Relaxed crystal structures

BaRh2Be2 (I4/mmm), relaxed in r2SCAN:
{"group": "I4/mmm", "cell": {"a": 3.963, "c": 10.85}, "sites": [["Ba", "2a", 0, 0, 0], ["Be", "4d", 0, 0.5, 0.25], ["Rh", "4e", 0, 0, 0.3522]]}

BaRh2Be2 (I4/mmm), no spin, relaxed in r2SCAN:
{"group": "I4/mmm", "cell": {"a": 4.227, "c": 10.702}, "sites": [["Ba", "2a", 0, 0, 0], ["Rh", "4d", 0, 0.5, 0.25], ["Be", "4e", 0, 0, 0.3076]]}

BaMo2Ge2 (I4/mmm), relaxed in r2SCAN:
{"group": "I4/mmm", "cell": {"a": 3.972, "c": 14.086}, "sites": [["Ba", "2a", 0, 0, 0], ["Mo", "4d", 0, 0.5, 0.25], ["Ge", "4e", 0, 0, 0.3686]]}

BaRu2S2 (I4/mmm), relaxed in r2SCAN:
{"group": "I4/mmm", "cell": {"a": 3.968, "c": 12.248}, "sites": [["Ba", "2a", 0, 0, 0], ["Ru", "4d", 0, 0.5, 0.25], ["S", "4e", 0, 0, 0.3498]]}

BaRu2C2 (I4/mmm), relaxed in r2SCAN:
{"group": "I4/mmm", "cell": {"a": 3.806, "c": 11.325}, "sites": [["Ba", "2a", 0, 0, 0], ["Ru", "4d", 0, 0.5, 0.25], ["C", "4e", 0, 0, 0.3191]]}

BaRe2C2 (I4/mmm), relaxed in r2SCAN:
{"group": "I4/mmm", "cell": {"a": 3.916, "c": 11.664}, "sites": [["Ba", "2a", 0, 0, 0], ["Re", "4d", 0, 0.5, 0.25], ["C", "4e", 0, 0, 0.3066]]}
